Relaxed structures from a DFT study of N on O's site in amorphous Ga-Zn oxide (Ga:Zn = 1:5)

They can include metastable forms and reference structures, such as a clean host or a free molecule. Learned potentials proposed many of the starting structures, and made any amorphous part.

A periodic cell (Ga12NO77Zn60, charge +1), relaxed in r2SCAN:
150
Lattice="12.4633 0 0 0 12.4633 0 0 0 12.4633" pbc="T T T"
O 7.258 3.291 0.066
O 2.146 4.223 0.098
O 1.669 1.133 0.256
O 7.364 6.828 0.408
O 2.87 10.709 0.493
N 4.248 10.069 0.635
O 6.597 12.454 0.674
O 3.19 6.843 0.946
Zn 0.49 4.926 1.024
O 0.12 9.158 0.977
Zn 11.91 7.321 1.119
O 4.651 2.564 1.153
Zn 2.763 2.708 1.196
O 11.888 3.365 1.157
O 9.987 7.904 1.232
Zn 7.437 8.742 1.166
Zn 10.673 9.836 1.203
Zn 7.433 1.665 1.29
Zn 9.963 3.812 1.409
Zn 10.205 0.421 1.596
Ga 4.072 8.372 1.555
Zn 5.336 11.405 1.624
O 9.249 2.053 2.014
Zn 6.616 6.081 1.999
Zn 1.601 9.74 1.982
Zn 1.519 0.398 2.079
O 12.042 0.708 2.12
O 5.717 7.985 2.278
O 0.429 6.293 2.475
O 10.38 11.095 2.629
O 1.885 2.194 2.841
O 10.03 5.162 2.834
Zn 2.361 6.415 2.75
Zn 12.383 2.517 2.854
Zn 5.37 3.124 2.894
O 2.791 8.51 2.891
O 7.831 9.378 2.95
Zn 9.526 7.039 3.021
O 1.392 11.258 3.138
O 6.913 1.842 3.181
O 5.966 4.879 3.257
O 4.799 11.571 3.421
Zn 11.982 11.847 3.577
Zn 9.446 9.838 3.849
O 7.774 6.73 3.853
Ga 6.691 8.222 3.939
Zn 8.727 2.132 3.977
O 2.958 5.108 4.023
Zn 5.628 0.772 4.072
O 11.121 2.766 4.226
Zn 2.973 11.314 4.248
Zn 12.275 6.989 4.287
O 10.674 8.113 4.253
Ga 10.487 4.475 4.48
Zn 2.706 2.194 4.6
O 4.616 2.421 4.618
Zn 7.36 5.05 4.797
Zn 4.679 5.37 4.775
Zn 3.206 8.159 4.798
O 5.052 7.359 5.12
Zn 5.502 10.625 5.139
O 8.845 3.882 5.209
O 1.556 7.192 5.163
O 11.942 0.197 5.363
Zn 1.577 5.009 5.402
O 2.584 0.335 5.451
O 11.735 5.394 5.503
O 3.663 9.924 5.453
O 6.813 9.233 5.582
O 8.907 1.05 5.693
O 9.705 10.326 5.725
Zn 12.052 2.235 5.835
O 1.391 3.063 5.784
Zn 10.169 12.139 5.793
O 5.826 12.405 5.816
O 5.944 4.639 6.145
Zn 10.606 8.515 6.186
Zn 5.532 2.789 6.414
Zn 0.99 12.297 6.482
Zn 4.099 0.348 6.673
Ga 5.894 7.964 6.689
Zn 7.422 0.353 6.822
Zn 9.083 2.743 6.877
Zn 8.307 9.795 7.036
Zn 1.293 7.264 7.068
Zn 3.156 9.909 7.332
O 11.019 3.024 7.372
O 12.049 8.134 7.371
O 7.231 2.215 7.542
Zn 2.172 2.579 7.494
Zn 11.839 4.896 7.498
O 1.439 5.322 7.49
O 7.025 6.83 7.524
O 4.104 2.087 7.555
O 1.357 10.862 7.711
O 9.354 8.353 7.782
O 7.316 11.181 7.885
O 0.976 1.148 8.041
O 5.192 9.005 8.045
Zn 6.114 5.221 8.066
O 4.064 11.503 8.078
O 2.447 8.32 8.246
O 4.342 5.885 8.374
Zn 0.654 9.342 8.552
Ga 5.672 10.77 8.589
Ga 2.761 5.152 8.791
Zn 11.842 1.945 8.866
Zn 8.188 7.135 8.954
Zn 10.831 7.654 8.971
Zn 2.014 12.137 8.996
O 11.492 5.735 9.234
Zn 4.05 7.688 9.159
O 2.582 3.39 9.336
O 10.717 0.457 9.405
Zn 7.087 1.92 9.448
Zn 4.007 1.915 9.516
O 8.88 2.814 10.004
O 7.293 5.332 9.965
O 12.376 8.467 10.08
O 3.084 0.447 10.348
O 2.311 6.011 10.415
Zn 0.504 6.669 10.421
O 5.649 10.983 10.413
O 7.892 0.343 10.491
O 5.547 2.419 10.462
O 9.282 7.597 10.475
Ga 9.515 1.185 10.598
O 12.161 2.936 10.647
Zn 11.458 11.881 10.842
Zn 1.502 3.459 10.889
Zn 11.175 4.665 10.868
O 4.877 7.698 10.887
O 0.859 11.299 10.921
Ga 8.157 4.1 11.1
Zn 9.139 9.349 11.164
Zn 6.204 6.37 11.278
Zn 5.108 9.463 11.416
Ga 6.978 11.643 11.536
Zn 0.116 9.584 11.576
O 10.63 10.338 11.744
Ga 2.301 12.13 11.765
O 4.92 4.977 11.859
Ga 3.263 5.702 11.999
O 7.507 9.879 12.044
O 10.541 0.797 12.116
Ga 5.457 3.23 12.103
O 9.607 4.771 12.066
O 12.151 6.06 12.081
Zn 9.27 6.701 12.266
Zn 12.182 1.851 12.432

A periodic cell (Ga12NO77Zn60, charge +1), relaxed in HSE06:
150
Lattice="12.4633 0 0 0 12.4633 0 0 0 12.4633" pbc="T T T"
O 7.247 3.294 0.063
O 2.146 4.228 0.11
O 1.671 1.124 0.256
O 7.357 6.838 0.412
O 2.866 10.701 0.48
N 4.212 10.076 0.629
O 6.584 12.45 0.668
O 3.201 6.846 0.946
Zn 0.481 4.926 1.017
O 0.13 9.155 0.961
O 4.649 2.575 1.147
Zn 11.914 7.323 1.106
Zn 2.762 2.704 1.193
O 11.883 3.365 1.162
O 9.992 7.9 1.228
Zn 7.455 8.748 1.165
Zn 10.686 9.828 1.195
Zn 7.419 1.664 1.291
Zn 9.959 3.809 1.421
Zn 10.216 0.425 1.596
Ga 4.07 8.379 1.557
Zn 5.321 11.404 1.617
O 9.24 2.042 2.018
Zn 6.611 6.103 2.014
Zn 1.593 9.735 1.989
Zn 1.511 0.405 2.081
O 12.043 0.707 2.133
O 5.716 8.013 2.279
O 0.427 6.294 2.465
O 10.397 11.087 2.624
O 1.889 2.19 2.841
O 10.028 5.158 2.845
Zn 2.354 6.421 2.75
Zn 12.385 2.515 2.851
Zn 5.369 3.123 2.897
O 2.792 8.508 2.888
Zn 9.53 7.037 3.023
O 7.852 9.37 2.951
O 1.401 11.258 3.134
O 6.903 1.836 3.179
O 5.966 4.878 3.255
O 4.8 11.566 3.418
Zn 11.993 11.842 3.58
O 7.766 6.729 3.839
Ga 6.704 8.23 3.93
Zn 9.464 9.84 3.85
Zn 8.708 2.122 3.978
O 2.957 5.119 4.027
Zn 5.619 0.766 4.075
O 11.138 2.775 4.233
Zn 12.277 6.977 4.283
O 10.678 8.108 4.254
Zn 2.978 11.313 4.253
Ga 10.485 4.468 4.483
Zn 2.703 2.18 4.603
O 4.611 2.412 4.614
Zn 7.356 5.048 4.794
Zn 4.685 5.379 4.762
Zn 3.211 8.165 4.797
O 5.057 7.363 5.118
Zn 5.496 10.628 5.148
O 8.842 3.877 5.199
O 1.558 7.195 5.155
O 11.946 0.191 5.37
Zn 1.586 5.003 5.407
O 2.591 0.326 5.463
O 11.725 5.395 5.502
O 3.661 9.924 5.462
O 6.814 9.232 5.568
O 8.909 1.041 5.696
O 9.717 10.328 5.728
Zn 12.056 2.241 5.842
O 1.399 3.059 5.793
Zn 10.18 12.141 5.814
O 5.829 12.406 5.816
O 5.936 4.626 6.139
Zn 10.611 8.514 6.186
Zn 5.522 2.779 6.411
Zn 0.995 12.296 6.487
Zn 4.105 0.332 6.693
Ga 5.912 7.961 6.673
Zn 7.418 0.352 6.826
Zn 9.073 2.74 6.865
Zn 8.323 9.792 7.031
Zn 1.301 7.261 7.055
Zn 3.159 9.93 7.346
O 11.011 3.032 7.372
O 12.057 8.133 7.365
Zn 2.174 2.561 7.5
Zn 11.833 4.904 7.493
O 1.443 5.325 7.491
O 7.037 6.819 7.502
O 4.101 2.075 7.56
O 7.23 2.207 7.552
O 1.359 10.869 7.724
O 9.358 8.34 7.78
O 7.335 11.174 7.886
O 0.949 1.154 8.045
Zn 6.101 5.231 8.041
O 5.23 8.985 8.043
O 4.107 11.482 8.08
O 2.459 8.32 8.229
O 4.335 5.875 8.382
Zn 0.669 9.326 8.533
Ga 5.699 10.747 8.589
Ga 2.759 5.145 8.789
Zn 11.819 1.961 8.872
Zn 8.2 7.111 8.944
Zn 10.841 7.663 8.97
Zn 1.919 12.151 9.043
Zn 4.07 7.686 9.134
O 11.486 5.74 9.231
O 2.58 3.386 9.33
O 10.702 0.468 9.411
Zn 3.999 1.898 9.522
Zn 7.085 1.923 9.463
O 8.87 2.818 10.027
O 7.299 5.35 9.982
O 12.393 8.471 10.077
O 3.091 0.414 10.343
O 2.29 5.967 10.424
Zn 0.497 6.671 10.417
O 5.684 10.95 10.412
O 7.892 0.344 10.505
O 5.535 2.429 10.462
O 9.285 7.605 10.47
Ga 9.506 1.19 10.606
O 12.167 2.955 10.649
Zn 11.439 11.886 10.844
Zn 1.499 3.517 10.877
Zn 11.16 4.675 10.868
O 4.852 7.702 10.885
O 0.856 11.326 10.908
Ga 8.15 4.11 11.11
Zn 9.151 9.358 11.148
Zn 6.187 6.379 11.288
Zn 5.052 9.471 11.405
Ga 6.986 11.634 11.543
Zn 0.124 9.601 11.563
O 10.646 10.336 11.738
Ga 2.303 12.132 11.768
O 4.911 4.979 11.86
Ga 3.26 5.704 12.006
O 10.545 0.804 12.113
Ga 5.452 3.237 12.099
O 9.598 4.775 12.072
O 12.149 6.057 12.075
O 7.559 9.905 12.068
Zn 9.256 6.707 12.258
Zn 12.183 1.869 12.423

A periodic cell (Ga12NO77Zn60, net moment 1 μB), relaxed in r2SCAN:
150
Lattice="12.4633 0 0 0 12.4633 0 0 0 12.4633" pbc="T T T"
O 7.257 3.283 0.082
O 2.109 4.316 0.085
O 7.337 6.855 0.426
O 6.4 0.054 0.627
N 4.803 9.738 0.729
O 2.922 11.916 0.88
Zn 0.452 4.93 0.968
O 3.24 6.789 0.97
O 0.18 9.155 0.998
O 4.591 2.612 1.149
Zn 2.689 2.737 1.149
Zn 11.917 7.322 1.096
O 11.813 3.4 1.183
O 10.022 7.907 1.239
Zn 7.295 8.813 1.193
Zn 10.706 9.835 1.218
Zn 7.405 1.593 1.274
Zn 9.895 3.811 1.412
Zn 4.829 11.579 1.425
Zn 10.279 0.42 1.583
Ga 4.141 8.261 1.641
O 12.18 0.602 2.018
O 9.239 2.002 2.002
Zn 6.652 6.031 2.008
Zn 1.659 0.22 2.091
Zn 1.444 9.514 2.319
O 0.442 6.293 2.459
O 5.744 7.811 2.452
O 10.385 11.111 2.631
Zn 2.383 6.304 2.731
O 1.916 2.07 2.794
Zn 12.433 2.425 2.767
O 9.994 5.163 2.821
Zn 5.35 3.111 2.88
Zn 9.537 7.056 3.03
O 2.833 8.398 2.953
O 7.871 9.3 2.968
O 6.883 1.809 3.155
O 6.033 4.835 3.282
O 1.299 11.092 3.334
O 4.712 11.552 3.388
Zn 11.984 11.869 3.591
Zn 9.468 9.842 3.84
Zn 5.577 0.719 3.997
Zn 8.675 2.081 3.951
O 3.001 5.045 4.03
O 7.867 6.702 3.999
Ga 6.765 8.165 4.006
O 11.198 2.753 4.157
O 10.723 8.131 4.239
Zn 12.272 6.928 4.28
Zn 2.954 11.302 4.297
Ga 10.492 4.428 4.434
Zn 2.703 2.18 4.573
O 4.616 2.398 4.603
Zn 7.401 5.009 4.832
Zn 4.723 5.334 4.795
Zn 3.219 8.085 4.868
Zn 5.476 10.596 5.057
O 8.865 3.794 5.163
O 1.549 7.118 5.183
O 5.023 7.286 5.216
O 11.931 0.22 5.379
Zn 1.632 5.002 5.433
O 2.571 0.343 5.475
O 11.672 5.389 5.495
O 3.658 9.879 5.463
O 6.782 9.213 5.6
O 8.893 1.007 5.66
O 9.69 10.313 5.722
Zn 12.061 2.255 5.808
O 1.408 3.066 5.773
Zn 10.175 12.119 5.793
O 5.813 12.373 5.763
O 5.991 4.603 6.169
Zn 10.608 8.512 6.173
Zn 5.546 2.758 6.38
Zn 0.976 12.313 6.506
Zn 4.116 0.35 6.66
Ga 5.867 7.949 6.731
Zn 7.4 0.308 6.776
Zn 9.075 2.695 6.849
Zn 8.289 9.773 7.03
Zn 1.252 7.258 7.083
O 10.997 3.027 7.333
Zn 3.175 9.909 7.34
O 12.05 8.196 7.378
O 4.1 2.106 7.525
O 7.231 2.162 7.516
Zn 2.162 2.576 7.5
Zn 11.8 4.908 7.486
O 1.398 5.316 7.502
O 7.008 6.833 7.577
O 1.377 10.883 7.73
O 9.351 8.344 7.773
O 7.305 11.164 7.875
O 0.957 1.161 8.055
Zn 6.096 5.213 8.085
O 5.156 9.008 8.056
O 4.08 11.516 8.072
O 2.429 8.319 8.225
O 4.299 5.845 8.313
Zn 0.674 9.368 8.57
Ga 5.668 10.756 8.604
Ga 2.717 5.152 8.813
Zn 11.811 1.976 8.852
Zn 8.194 7.139 8.982
Zn 10.836 7.72 8.981
Zn 2.065 12.144 9.001
Zn 4.008 7.646 9.145
O 11.476 5.818 9.194
O 10.718 0.445 9.395
Zn 7.074 1.892 9.421
O 2.553 3.401 9.351
Zn 4.035 1.991 9.478
O 8.855 2.784 9.985
O 7.319 5.305 9.952
O 12.403 8.533 10.122
O 3.144 0.512 10.287
O 5.571 2.461 10.442
O 2.357 6.142 10.383
Zn 0.519 6.71 10.414
O 5.667 10.896 10.427
O 7.851 0.311 10.478
O 12.066 3.051 10.539
O 9.285 7.636 10.492
Ga 9.473 1.143 10.558
Zn 11.138 4.747 10.817
O 4.949 7.617 10.789
Zn 1.521 3.202 10.944
Zn 11.508 11.933 10.856
O 0.919 11.418 10.995
Ga 8.153 4.065 11.096
Zn 9.216 9.388 11.198
Zn 6.224 6.299 11.278
Zn 5.404 9.291 11.422
Zn 0.212 9.679 11.61
Ga 6.918 11.656 11.575
Ga 2.24 0.06 11.774
O 4.906 4.95 11.829
O 10.71 10.373 11.776
Ga 3.255 5.703 11.973
O 12.121 6.098 12.046
O 10.484 0.81 12.095
Ga 5.452 3.213 12.111
O 9.579 4.792 12.056
O 7.602 9.93 12.073
O 1.49 1.693 12.28
Zn 11.996 2.011 12.317
Zn 9.24 6.728 12.284

A periodic cell (Ga12NO77Zn60, net moment 1 μB), relaxed in HSE06:
150
Lattice="12.4633 0 0 0 12.4633 0 0 0 12.4633" pbc="T T T"
O 7.251 3.285 0.077
O 2.107 4.319 0.089
O 7.346 6.854 0.436
O 6.397 0.046 0.625
N 4.751 9.74 0.72
O 2.908 11.928 0.868
Zn 0.442 4.932 0.959
O 3.259 6.778 0.975
O 0.198 9.156 0.984
O 4.594 2.625 1.142
Zn 2.693 2.737 1.145
Zn 11.928 7.33 1.088
O 11.809 3.402 1.183
O 10.032 7.907 1.235
Zn 7.34 8.802 1.194
Zn 10.724 9.83 1.211
Zn 7.393 1.595 1.275
Zn 9.894 3.807 1.423
Zn 4.815 11.588 1.423
Zn 10.286 0.421 1.583
Ga 4.15 8.248 1.647
O 12.178 0.607 2.025
O 9.232 1.99 2.007
Zn 6.666 6.051 2.038
Zn 1.653 0.229 2.084
Zn 1.46 9.526 2.307
O 0.44 6.292 2.452
O 5.756 7.837 2.452
O 10.404 11.103 2.628
Zn 2.376 6.307 2.731
O 1.919 2.074 2.79
Zn 12.435 2.428 2.762
O 9.989 5.157 2.832
Zn 5.351 3.108 2.883
O 2.834 8.393 2.944
Zn 9.549 7.054 3.033
O 7.905 9.29 2.97
O 6.873 1.8 3.152
O 6.034 4.83 3.283
O 1.311 11.098 3.324
O 4.713 11.548 3.387
Zn 11.998 11.869 3.59
Zn 9.496 9.844 3.846
Zn 5.57 0.714 4.005
Zn 8.658 2.067 3.953
O 3.005 5.055 4.033
O 7.858 6.695 3.976
Ga 6.785 8.174 3.997
O 11.217 2.765 4.164
O 10.729 8.126 4.244
Zn 12.273 6.911 4.284
Zn 2.958 11.3 4.303
Ga 10.486 4.42 4.438
Zn 2.699 2.169 4.573
O 4.612 2.388 4.6
Zn 7.399 5.003 4.828
Zn 4.732 5.345 4.783
Zn 3.22 8.089 4.862
Zn 5.467 10.596 5.064
O 8.86 3.783 5.154
O 1.55 7.113 5.181
O 5.019 7.288 5.218
O 11.932 0.215 5.381
Zn 1.656 4.999 5.445
O 2.574 0.337 5.481
O 11.644 5.395 5.501
O 3.652 9.877 5.469
O 6.782 9.209 5.585
O 8.893 0.994 5.664
O 9.7 10.313 5.731
Zn 12.067 2.261 5.814
O 1.417 3.066 5.78
Zn 10.185 12.119 5.817
O 5.811 12.37 5.767
O 5.988 4.594 6.166
Zn 10.609 8.506 6.179
Zn 5.537 2.753 6.38
Zn 0.979 12.311 6.506
Zn 4.116 0.342 6.673
Ga 5.874 7.952 6.718
Zn 7.395 0.305 6.781
Zn 9.067 2.688 6.839
Zn 8.3 9.769 7.03
Zn 1.257 7.254 7.078
O 10.99 3.028 7.333
O 12.054 8.191 7.375
Zn 3.176 9.919 7.351
O 4.097 2.099 7.527
O 7.23 2.152 7.524
Zn 2.162 2.566 7.506
Zn 11.791 4.914 7.482
O 1.399 5.316 7.507
O 7.007 6.836 7.567
O 1.375 10.886 7.736
O 9.351 8.33 7.774
O 7.312 11.154 7.875
O 5.17 9.001 8.047
O 0.939 1.165 8.053
Zn 6.08 5.229 8.062
O 4.098 11.505 8.075
O 2.435 8.318 8.218
O 4.287 5.838 8.32
Zn 0.682 9.354 8.553
Ga 5.677 10.746 8.6
Ga 2.709 5.151 8.822
Zn 11.791 1.978 8.852
Zn 8.201 7.115 8.979
Zn 10.841 7.727 8.984
Zn 2.013 12.153 9.02
Zn 4.021 7.643 9.133
O 11.471 5.821 9.194
O 10.701 0.447 9.398
Zn 7.077 1.893 9.434
O 2.55 3.403 9.351
Zn 4.03 1.988 9.482
O 8.848 2.784 10.006
O 7.331 5.321 9.971
O 12.412 8.539 10.118
O 3.133 0.508 10.281
O 5.565 2.465 10.443
O 2.347 6.129 10.391
Zn 0.513 6.715 10.414
O 5.681 10.895 10.418
O 7.854 0.309 10.492
O 12.064 3.055 10.538
O 9.286 7.649 10.492
Ga 9.468 1.144 10.566
Zn 11.134 4.751 10.814
O 4.953 7.625 10.783
Zn 1.517 3.211 10.944
Zn 11.489 11.931 10.857
O 0.911 11.437 10.983
Ga 8.153 4.073 11.104
Zn 9.203 9.401 11.191
Zn 6.217 6.305 11.293
Zn 5.371 9.305 11.413
Zn 0.216 9.692 11.598
Ga 6.914 11.653 11.577
Ga 2.235 0.069 11.768
O 4.897 4.95 11.82
O 10.71 10.369 11.771
Ga 3.252 5.699 11.977
O 12.119 6.099 12.043
O 10.488 0.813 12.092
Ga 5.452 3.222 12.105
O 9.579 4.791 12.058
O 7.599 9.937 12.082
O 1.489 1.698 12.274
Zn 11.995 2.023 12.312
Zn 9.243 6.73 12.275

A periodic cell (Ga12NO77Zn60, charge -1), relaxed in r2SCAN:
150
Lattice="12.4633 0 0 0 12.4633 0 0 0 12.4633" pbc="T T T"
O 7.312 3.28 0.138
O 2.256 4.422 0.118
O 7.263 7.097 0.423
O 6.358 0.097 0.591
O 2.953 11.871 0.863
Zn 0.541 4.952 0.964
O 3.258 6.973 1.025
O 0.23 9.18 0.969
N 5.216 9.605 0.95
Zn 11.95 7.349 1.071
Zn 7.151 9.15 1.083
O 4.63 2.607 1.166
Zn 2.741 2.831 1.207
O 11.882 3.427 1.191
O 10.075 7.911 1.229
Zn 10.707 9.848 1.161
Zn 7.421 1.568 1.283
Zn 4.869 11.482 1.411
Zn 9.95 3.808 1.451
Zn 10.292 0.408 1.555
Zn 6.332 5.999 1.673
Ga 4.285 8.322 1.869
O 12.203 0.616 1.982
O 9.271 1.989 2.029
Zn 1.7 0.217 2.068
Zn 1.475 9.531 2.3
O 0.445 6.311 2.45
O 10.411 11.111 2.612
Zn 2.381 6.389 2.704
O 1.953 2.05 2.797
Zn 0.013 2.43 2.765
Zn 5.397 3.056 2.915
O 10.004 5.138 2.86
O 7.911 9.264 2.888
Zn 9.575 7.035 2.989
O 5.497 7.413 2.991
O 6.181 4.783 3.086
O 2.847 8.489 3.062
O 6.907 1.716 3.173
O 1.312 11.12 3.326
O 4.684 11.487 3.401
Zn 12 11.891 3.568
Zn 9.528 9.796 3.791
O 3.058 5.051 3.891
Ga 6.946 8.107 3.927
Zn 5.587 0.625 3.986
Zn 8.681 2.001 3.966
O 11.295 2.779 4.188
O 10.775 8.146 4.194
O 8.09 6.746 4.255
Zn 12.253 6.855 4.272
Zn 2.936 11.267 4.339
Zn 4.832 5.542 4.445
Ga 10.481 4.402 4.473
Zn 2.717 2.109 4.583
O 4.623 2.288 4.563
Zn 7.494 4.964 4.628
Zn 3.162 8.066 4.975
Zn 5.451 10.543 5.042
O 8.865 3.692 5.133
O 1.511 7.015 5.188
O 11.935 0.197 5.386
Zn 1.835 4.99 5.416
O 2.595 0.313 5.541
O 6.688 9.101 5.535
O 3.638 9.869 5.535
O 11.514 5.46 5.566
O 8.91 0.935 5.691
O 9.649 10.245 5.703
Zn 12.106 2.252 5.845
O 1.471 3.08 5.772
O 5.986 4.487 5.83
O 4.615 7.03 5.756
Zn 10.189 12.036 5.787
O 5.83 12.315 5.782
Zn 10.56 8.368 6.129
Zn 5.578 2.676 6.304
Zn 0.973 12.294 6.528
Zn 4.154 0.303 6.728
Zn 7.41 0.245 6.822
Zn 9.084 2.644 6.843
Ga 5.825 7.956 6.765
Zn 8.287 9.67 7.022
Zn 1.209 7.226 7.083
O 11.003 3.024 7.339
O 12.022 8.202 7.373
Zn 3.199 9.922 7.419
O 4.143 2.103 7.535
O 7.233 2.127 7.511
Zn 2.195 2.543 7.502
Zn 11.777 4.929 7.482
O 1.416 5.295 7.495
Zn 5.684 5.313 7.464
O 6.924 6.764 7.594
O 9.309 8.191 7.709
O 1.406 10.903 7.781
O 7.332 11.066 7.886
O 0.936 1.171 8.058
O 4.159 11.484 8.149
O 2.411 8.295 8.205
O 5.175 8.954 8.172
Zn 0.661 9.367 8.537
O 4.315 5.721 8.614
Ga 5.72 10.687 8.694
Zn 11.824 2.038 8.893
Ga 2.646 5.111 8.87
Zn 8.185 6.981 8.984
Zn 10.817 7.716 8.982
Zn 3.962 7.606 9.146
Zn 2.007 12.189 9.082
O 11.488 5.823 9.207
O 10.699 0.507 9.397
Zn 7.041 2.067 9.438
O 2.504 3.353 9.364
Zn 4.066 2.056 9.509
O 8.856 2.868 10.029
O 12.431 8.57 10.12
O 7.509 5.497 10.214
O 3.228 0.53 10.287
O 7.769 0.417 10.434
O 2.319 6.096 10.43
Zn 0.523 6.758 10.422
Ga 9.429 1.185 10.549
O 5.55 2.728 10.454
O 9.329 7.713 10.465
O 5.778 10.701 10.523
O 12.106 3.097 10.577
Zn 11.536 12.013 10.846
Zn 11.161 4.793 10.873
O 4.635 7.529 10.946
Zn 1.559 3.317 11.033
O 0.977 11.523 10.954
Zn 9.334 9.455 11.141
Ga 8.228 4.13 11.213
Zn 6.218 6.451 11.238
Zn 5.055 9.264 11.569
Zn 0.3 9.749 11.587
Ga 6.984 11.673 11.585
O 10.859 10.423 11.741
Ga 2.318 0.132 11.79
Ga 3.391 5.931 11.995
O 10.472 0.869 12.08
O 12.19 6.106 12.054
Ga 5.502 3.321 12.19
O 9.642 4.866 12.168
O 8.041 10.284 12.213
O 1.553 1.752 12.311
Zn 12.034 2.021 12.331
O 5.082 5.143 12.255
Zn 9.149 6.823 12.283

A periodic cell (Ga12NO77Zn60, charge -1), relaxed in HSE06:
150
Lattice="12.4633 0 0 0 12.4633 0 0 0 12.4633" pbc="T T T"
O 7.285 3.286 0.125
O 2.208 4.409 0.122
O 7.271 7.065 0.458
O 6.357 0.092 0.588
O 2.939 11.864 0.847
N 5.205 9.601 0.936
Zn 0.505 4.953 0.964
O 3.296 6.923 1.022
O 0.249 9.178 0.957
Zn 11.964 7.356 1.068
Zn 7.14 9.183 1.107
O 4.627 2.623 1.156
Zn 2.738 2.825 1.192
O 11.866 3.419 1.194
O 10.086 7.909 1.236
Zn 10.726 9.839 1.163
Zn 7.404 1.577 1.278
Zn 4.862 11.474 1.409
Zn 9.94 3.804 1.453
Zn 10.3 0.412 1.56
Zn 6.485 6.068 1.845
Ga 4.298 8.296 1.842
O 12.205 0.615 1.988
O 9.261 1.979 2.026
Zn 1.699 0.226 2.056
Zn 1.504 9.545 2.277
O 0.453 6.313 2.447
O 10.429 11.104 2.611
Zn 2.391 6.38 2.703
O 1.954 2.052 2.789
Zn 0.013 2.426 2.761
Zn 5.4 3.069 2.899
O 10.004 5.135 2.864
O 7.917 9.292 2.907
Zn 9.592 7.034 2.998
O 5.523 7.468 2.995
O 2.857 8.471 3.026
O 6.898 1.727 3.165
O 6.171 4.791 3.153
O 1.329 11.122 3.311
O 4.693 11.498 3.399
Zn 12.019 11.882 3.564
Zn 9.543 9.807 3.799
O 3.051 5.049 3.912
Zn 5.58 0.641 3.989
Zn 8.667 2.004 3.962
Ga 6.952 8.148 3.951
O 11.303 2.783 4.189
O 8.06 6.744 4.203
O 10.774 8.146 4.206
Zn 12.262 6.862 4.273
Zn 2.948 11.273 4.333
Ga 10.488 4.398 4.468
Zn 4.811 5.491 4.527
Zn 2.718 2.118 4.576
O 4.624 2.307 4.559
Zn 7.489 4.975 4.692
Zn 3.179 8.074 4.945
O 8.872 3.699 5.131
Zn 5.447 10.557 5.054
O 1.519 7.029 5.181
O 11.94 0.19 5.381
Zn 1.814 4.995 5.421
O 2.599 0.317 5.531
O 3.638 9.874 5.528
O 11.525 5.452 5.553
O 6.693 9.113 5.555
O 8.912 0.934 5.685
O 4.633 7.053 5.729
O 9.662 10.256 5.712
Zn 12.108 2.257 5.845
O 1.471 3.079 5.773
Zn 10.199 12.048 5.803
O 5.833 12.33 5.778
O 5.994 4.489 5.902
Zn 10.573 8.395 6.143
Zn 5.569 2.67 6.308
Zn 0.983 12.294 6.516
Zn 4.151 0.297 6.727
Zn 7.411 0.249 6.819
Zn 9.081 2.644 6.832
Ga 5.825 7.947 6.765
Zn 8.299 9.682 7.03
Zn 1.233 7.229 7.074
O 10.998 3.029 7.336
O 12.036 8.192 7.367
Zn 3.201 9.933 7.417
O 4.133 2.095 7.527
O 7.241 2.123 7.515
Zn 2.192 2.54 7.501
Zn 11.772 4.935 7.479
O 1.407 5.298 7.501
Zn 5.762 5.301 7.565
O 6.952 6.78 7.588
O 9.321 8.209 7.727
O 1.401 10.905 7.773
O 7.341 11.075 7.891
O 0.915 1.179 8.043
O 4.182 11.474 8.133
O 2.421 8.305 8.2
O 5.195 8.951 8.167
Zn 0.673 9.353 8.52
O 4.287 5.74 8.566
Ga 5.73 10.683 8.687
Zn 11.803 2.038 8.887
Ga 2.643 5.112 8.868
Zn 8.192 6.987 9.003
Zn 10.824 7.723 8.983
Zn 3.974 7.611 9.145
Zn 1.929 12.197 9.091
O 11.47 5.824 9.206
O 10.691 0.506 9.403
Zn 7.062 2.03 9.441
O 2.509 3.357 9.36
Zn 4.052 2.028 9.497
O 8.853 2.866 10.05
O 12.435 8.57 10.109
O 7.489 5.503 10.22
O 3.194 0.511 10.266
O 7.798 0.401 10.447
O 5.554 2.633 10.446
O 2.3 6.089 10.423
Zn 0.505 6.752 10.418
O 9.326 7.718 10.479
O 5.781 10.723 10.511
Ga 9.438 1.191 10.563
O 12.098 3.096 10.575
Zn 11.146 4.79 10.87
O 4.65 7.559 10.933
O 0.958 11.524 10.948
Zn 11.512 12.001 10.853
Zn 1.551 3.306 11.021
Zn 9.318 9.464 11.141
Ga 8.208 4.136 11.213
Zn 6.189 6.431 11.296
Zn 5.053 9.286 11.55
Zn 0.293 9.746 11.575
Ga 6.979 11.675 11.584
O 10.852 10.411 11.743
Ga 2.31 0.121 11.778
Ga 3.35 5.887 11.986
O 10.484 0.865 12.082
O 4.996 5.067 12.069
O 12.17 6.108 12.051
Ga 5.483 3.294 12.152
O 9.625 4.86 12.165
O 8.023 10.281 12.209
O 1.552 1.738 12.3
Zn 12.037 2.029 12.329
Zn 9.153 6.822 12.288
